Relaxed surfaces of Ta3Al2Si4 (C2)

Miller indices refer to the conventional cell with roughly a = 4.9 Å, b = 8.4 Å, c = 6.7 Å, beta = 90.1°. A slab's termination, or an adsorbate's site, needn't be the most stable one. Unless it was free, the lattice is the bulk crystal's, which may come from another functional.

A (13-1) slab (8 Al, 16 Si and 12 Ta atoms), relaxed in r2SCAN with the first 18 atoms held:
36
Lattice="8.2648 0 0 -4.0077 7.1984 0 0 0 22.4606" pbc="T T F"
Al 4.018 4.148 9.725
Si 2.566 1.714 9.775
Ta -2.89 6.546 9.823
Al 5.081 1.145 10.105
Ta -1.654 3.573 10.084
Si -0.298 5.986 10.078
Si 2.812 6.394 10.343
Ta 1.403 4 10.359
Si 0.047 1.636 10.46
Al 2.597 0.138 12.001
Ta 3.953 2.536 12.099
Si 5.402 4.902 12.051
Si 6.545 1.976 12.353
Al -0.348 4.333 12.38
Ta 1.182 6.761 12.359
Si 1.391 2.384 12.618
Ta 4.239 7.188 12.634
Si 2.883 4.824 12.735
Al 1.154 0.804 7.303
Ta 2.578 3.334 7.611
Si 3.978 5.713 7.643
Al -1.592 5.246 7.772
Ta 3.748 0.506 7.853
Si 5.113 2.713 7.913
Si 0.035 3.078 8.112
Ta 6.868 0.804 8.212
Si 1.488 5.729 8.208
Si 3.877 0.898 14.261
Ta -1.487 5.739 14.328
Al 5.502 3.281 14.369
Si 1.067 5.108 14.512
Ta -0.106 2.776 14.598
Al 6.553 0.505 14.736
Ta 2.755 3.174 14.779
Si 4.162 5.509 14.775
Si 1.342 0.706 14.95

A (13-1) slab (8 Al, 16 Si and 12 Ta atoms), relaxed in r2SCAN with the first 18 atoms held:
36
Lattice="8.2648 0 0 -4.0077 7.1984 0 0 0 22.4606" pbc="T T F"
Al 1.154 0.804 6.053
Ta 2.578 3.334 6.361
Si 3.978 5.713 6.393
Al -1.592 5.246 6.522
Ta 3.748 0.506 6.603
Si 5.113 2.713 6.663
Si 0.035 3.078 6.862
Ta 6.868 0.804 6.962
Si 1.488 5.729 6.958
Si 2.566 1.714 8.525
Al 4.018 4.148 8.475
Ta -2.89 6.546 8.573
Ta -1.654 3.573 8.834
Si -0.298 5.986 8.828
Al 5.081 1.145 8.855
Ta 1.403 4 9.109
Si 2.812 6.394 9.093
Si 0.047 1.636 9.21
Al 2.592 0.133 10.755
Si 5.429 4.9 10.846
Ta 3.963 2.561 10.907
Al -0.348 4.324 11.127
Si 6.576 1.991 11.152
Ta 1.185 6.779 11.207
Si 1.384 2.366 11.326
Si 2.887 4.842 11.45
Ta 4.226 7.178 11.392
Si 3.881 0.906 13.051
Ta -1.47 5.738 13.088
Al 5.516 3.277 13.18
Ta -0.095 2.773 13.346
Si 1.08 5.091 13.271
Al 6.583 0.508 13.533
Ta 2.761 3.167 13.512
Si 4.165 5.505 13.529
Si 1.338 0.697 13.698

A (13-1) slab (8 Al, 16 Si and 12 Ta atoms), relaxed in r2SCAN with the first 18 atoms held:
36
Lattice="8.2648 0 0 -4.0077 7.1984 0 0 0 22.4606" pbc="T T F"
Si 1.342 0.706 6.261
Ta 2.755 3.174 6.431
Si 4.162 5.509 6.435
Al 6.553 0.505 6.475
Ta -0.106 2.776 6.612
Si 1.067 5.108 6.699
Al 5.502 3.281 6.842
Si 3.877 0.898 6.949
Ta -1.487 5.739 6.883
Si 2.883 4.824 8.475
Si 1.391 2.384 8.592
Ta 4.239 7.188 8.576
Al -0.348 4.333 8.831
Si 6.545 1.976 8.858
Ta 1.182 6.761 8.851
Ta 3.953 2.536 9.112
Al 2.597 0.138 9.21
Si 5.402 4.902 9.16
Si 0.052 1.625 10.764
Ta 1.418 4.008 10.927
Si 2.804 6.409 10.886
Al 5.06 1.133 11.087
Ta -1.64 3.577 11.228
Si -0.295 6.012 11.162
Si 2.547 1.699 11.422
Al 4.03 4.168 11.441
Ta -2.879 6.544 11.408
Ta 6.865 0.826 12.999
Si 1.488 5.755 13.041
Si 0.044 3.095 13.161
Si 5.095 2.722 13.287
Ta 3.751 0.525 13.368
Al -1.575 5.28 13.484
Ta 2.58 3.348 13.589
Si 3.983 5.726 13.575
Al 1.154 0.806 13.922

A (13-1) slab with H added as an adsorbate (8 Al, 1 H, 16 Si and 12 Ta atoms), relaxed in r2SCAN with the first 18 atoms held:
37
Lattice="-4.0077 7.1984 0 -8.2648 0 0 0 0 22.4606" pbc="T T F"
Al -7.111 0.804 6.053
Ta -5.687 3.334 6.361
Si -4.287 5.713 6.393
Al -9.857 5.246 6.522
Ta -4.516 0.506 6.603
Si -3.151 2.713 6.663
Si -8.23 3.078 6.862
Ta -1.397 0.804 6.962
Si -6.777 5.729 6.958
Si -5.699 1.714 8.525
Al -4.247 4.148 8.475
Ta -11.155 6.546 8.573
Ta -9.918 3.573 8.834
Si -8.563 5.986 8.828
Al -3.184 1.145 8.855
Ta -6.861 4 9.109
Si -5.452 6.394 9.093
Si -8.218 1.636 9.21
Al -5.671 0.126 10.76
Si -2.831 4.905 10.849
Ta -4.317 2.559 10.879
Si -1.691 1.999 11.142
Al -8.613 4.333 11.126
Ta -7.068 6.789 11.196
Si -6.893 2.369 11.327
Si -5.376 4.84 11.436
Ta -4.038 7.182 11.409
Si -4.377 0.904 13.051
Al -2.805 3.241 13.125
Ta -9.723 5.71 13.114
Si -7.129 5.133 13.256
Ta -8.376 2.808 13.363
Al -1.696 0.526 13.539
Ta -5.507 3.16 13.5
Si -4.102 5.493 13.525
Si -6.899 0.712 13.707
H -9.637 4.067 14.219

A (13-1) slab with H added as an adsorbate (8 Al, 1 H, 16 Si and 12 Ta atoms), relaxed in r2SCAN with the first 18 atoms held:
37
Lattice="-4.0077 7.1984 0 -8.2648 0 0 0 0 22.4606" pbc="T T F"
Al -7.111 0.804 6.053
Ta -5.687 3.334 6.361
Si -4.287 5.713 6.393
Al -9.857 5.246 6.522
Ta -4.516 0.506 6.603
Si -3.151 2.713 6.663
Si -8.23 3.078 6.862
Ta -1.397 0.804 6.962
Si -6.777 5.729 6.958
Si -5.699 1.714 8.525
Al -4.247 4.148 8.475
Ta -11.155 6.546 8.573
Ta -9.918 3.573 8.834
Si -8.563 5.986 8.828
Al -3.184 1.145 8.855
Ta -6.861 4 9.109
Si -5.452 6.394 9.093
Si -8.218 1.636 9.21
Al -5.671 0.143 10.758
Si -2.835 4.91 10.838
Ta -4.309 2.574 10.887
Al -8.611 4.308 11.127
Si -1.702 1.976 11.163
Ta -7.096 6.774 11.207
Si -6.876 2.371 11.324
Ta -4.028 7.196 11.428
Si -5.368 4.863 11.465
Si -4.302 0.954 13.086
Al -2.762 3.36 13.092
Ta -9.709 5.733 13.071
Ta -8.365 2.712 13.348
Si -7.215 5.06 13.302
Al -1.688 0.36 13.52
Ta -5.477 3.173 13.49
Si -4.082 5.527 13.557
Si -6.783 0.724 13.666
H -1.207 1.694 14.552

A (13-1) slab with H added as an adsorbate (8 Al, 1 H, 16 Si and 12 Ta atoms), relaxed in r2SCAN with the first 18 atoms held:
37
Lattice="-4.0077 7.1984 0 -8.2648 0 0 0 0 22.4606" pbc="T T F"
Si -6.923 0.706 6.261
Ta -5.51 3.174 6.431
Si -4.102 5.509 6.435
Al -1.712 0.505 6.475
Ta -8.37 2.776 6.612
Si -7.198 5.108 6.699
Al -2.763 3.281 6.842
Si -4.387 0.898 6.949
Ta -9.751 5.739 6.883
Si -5.382 4.824 8.475
Si -6.874 2.384 8.592
Ta -4.026 7.188 8.576
Al -8.613 4.333 8.831
Si -1.719 1.976 8.858
Ta -7.083 6.761 8.851
Ta -4.311 2.536 9.112
Al -5.668 0.138 9.21
Si -2.863 4.902 9.16
Si -8.208 1.625 10.764
Ta -6.833 4.006 10.899
Si -5.462 6.417 10.881
Al -3.213 1.127 11.081
Ta -9.894 3.559 11.227
Si -8.559 5.995 11.182
Si -5.714 1.708 11.413
Ta -11.132 6.554 11.435
Al -4.222 4.175 11.451
Ta -1.416 0.846 12.984
Si -6.735 5.75 13.008
Si -8.217 3.198 13.202
Si -3.175 2.711 13.321
Ta -4.563 0.503 13.368
Al -9.925 5.238 13.48
Ta -5.688 3.359 13.577
Si -4.262 5.748 13.591
Al -7.157 0.923 13.862
H -9.152 6.369 14.598

A (13-1) slab with H added as an adsorbate (8 Al, 1 H, 16 Si and 12 Ta atoms), relaxed in r2SCAN with the first 18 atoms held:
37
Lattice="-4.0077 7.1984 0 -8.2648 0 0 0 0 22.4606" pbc="T T F"
Al -7.111 0.804 6.053
Ta -5.687 3.334 6.361
Si -4.287 5.713 6.393
Al -9.857 5.246 6.522
Ta -4.516 0.506 6.603
Si -3.151 2.713 6.663
Si -8.23 3.078 6.862
Ta -1.397 0.804 6.962
Si -6.777 5.729 6.958
Si -5.699 1.714 8.525
Al -4.247 4.148 8.475
Ta -11.155 6.546 8.573
Ta -9.918 3.573 8.834
Si -8.563 5.986 8.828
Al -3.184 1.145 8.855
Ta -6.861 4 9.109
Si -5.452 6.394 9.093
Si -8.218 1.636 9.21
Al -5.675 0.129 10.727
Si -2.829 4.903 10.842
Ta -4.283 2.555 10.94
Al -8.613 4.32 11.127
Si -1.68 2.004 11.175
Ta -7.071 6.773 11.192
Si -6.883 2.36 11.338
Si -5.369 4.837 11.436
Ta -4.045 7.182 11.386
Si -4.475 0.834 12.975
Ta -9.756 5.728 13.079
Al -2.774 3.267 13.333
Si -7.207 5.066 13.256
Ta -8.395 2.756 13.352
Al -1.678 0.486 13.545
Ta -5.466 3.179 13.514
Si -4.096 5.542 13.503
Si -6.979 0.688 13.723
H -4.006 2.891 14.644
